Relaxed point defects in FeMo17Si36 (P4/mmm)

Each is one defect in a periodic cell, named by the atoms that it adds and removes. Nearby atoms may have rearranged, and its site needn't be the most stable one. Unless it was free, the lattice is the bulk crystal's, which may come from another functional.

One interstitial H atom (Fe2HMo34Si72), relaxed in r2SCAN with the lattice free:
109
Lattice="0 9.6044 0 9.6005 0 0.0013 -0.0021 0 -15.6074" pbc="T T T"
Mo 3.201 0.001 -15.598
Mo 6.381 0.001 -15.604
Mo 0.006 3.218 -15.605
Mo 0.006 6.389 -15.605
H 1.537 0.001 -14.849
Si 4.813 1.613 -14.314
Si 8.028 1.577 -14.343
Si 1.607 1.731 -14.294
Si 1.613 4.803 -14.312
Si 4.813 4.803 -14.328
Si 7.991 4.803 -14.318
Si 1.607 7.875 -14.294
Si 4.813 7.993 -14.314
Si 8.028 8.029 -14.343
Si 3.237 0.001 -12.975
Si 6.403 0.001 -12.993
Si 9.588 0.001 -12.975
Si 3.228 3.214 -12.975
Si 6.412 3.197 -12.987
Si 9.58 3.22 -12.981
Si 3.228 6.392 -12.975
Si 6.412 6.409 -12.987
Si 9.58 6.386 -12.981
Mo 1.599 1.596 -11.714
Mo 4.808 1.603 -11.701
Mo 8.013 1.594 -11.7
Mo 1.607 4.803 -11.702
Mo 4.81 4.803 -11.7
Mo 8.003 4.803 -11.7
Mo 1.599 8.01 -11.714
Mo 4.808 8.003 -11.701
Mo 8.013 8.012 -11.7
Si 0.007 0.001 -10.418
Si 3.211 0.001 -10.406
Si 6.403 0.001 -10.404
Si 0.006 3.206 -10.405
Si 3.2 3.197 -10.409
Si 6.412 3.196 -10.408
Si 0.006 6.4 -10.405
Si 3.2 6.409 -10.409
Si 6.412 6.41 -10.408
Si 1.582 1.578 -9.064
Si 4.806 1.609 -9.087
Si 8.029 1.578 -9.062
Si 1.614 4.803 -9.088
Si 4.807 4.803 -9.077
Si 7.998 4.803 -9.087
Si 1.582 8.028 -9.064
Si 4.806 7.997 -9.087
Si 8.029 8.028 -9.062
Fe 0.006 0.001 -7.804
Mo 3.219 0.001 -7.803
Mo 6.392 0.001 -7.801
Mo 0.006 3.216 -7.803
Mo 3.202 3.199 -7.802
Mo 6.409 3.199 -7.8
Mo 0.006 6.39 -7.803
Mo 3.202 6.407 -7.802
Mo 6.409 6.407 -7.8
Si 1.582 1.578 -6.539
Si 4.805 1.609 -6.512
Si 8.029 1.578 -6.537
Si 1.614 4.803 -6.513
Si 4.806 4.803 -6.522
Si 7.998 4.803 -6.512
Si 1.582 8.028 -6.539
Si 4.805 7.997 -6.512
Si 8.029 8.028 -6.537
Si 0.005 0.001 -5.187
Si 3.21 0.001 -5.196
Si 6.401 0.001 -5.194
Si 0.005 3.207 -5.196
Si 3.201 3.197 -5.19
Si 6.411 3.197 -5.189
Si 0.005 6.4 -5.196
Si 3.201 6.409 -5.19
Si 6.411 6.409 -5.189
Mo 1.597 1.594 -3.902
Mo 4.804 1.601 -3.899
Mo 8.014 1.593 -3.9
Mo 1.606 4.803 -3.9
Mo 4.806 4.803 -3.901
Mo 8.006 4.803 -3.9
Mo 1.597 8.012 -3.902
Mo 4.804 8.005 -3.899
Mo 8.014 8.013 -3.9
Si 0.004 0.001 -2.62
Si 3.208 0.001 -2.613
Si 6.401 0.001 -2.611
Si 0.001 3.21 -2.614
Si 3.204 3.2 -2.619
Si 6.411 3.197 -2.618
Si 0.001 6.397 -2.614
Si 3.204 6.406 -2.619
Si 6.411 6.41 -2.618
Si 1.581 1.602 -1.286
Si 4.81 1.613 -1.292
Si 8.021 1.583 -1.268
Si 1.615 4.803 -1.294
Si 4.819 4.803 -1.285
Si 7.993 4.803 -1.292
Si 1.581 8.004 -1.286
Si 4.81 7.993 -1.292
Si 8.021 8.023 -1.268
Fe 9.548 0.001 -0.033
Mo 3.208 3.201 0.001
Mo 6.41 3.2 0.001
Mo 3.208 6.406 0.001
Mo 6.41 6.406 0.001
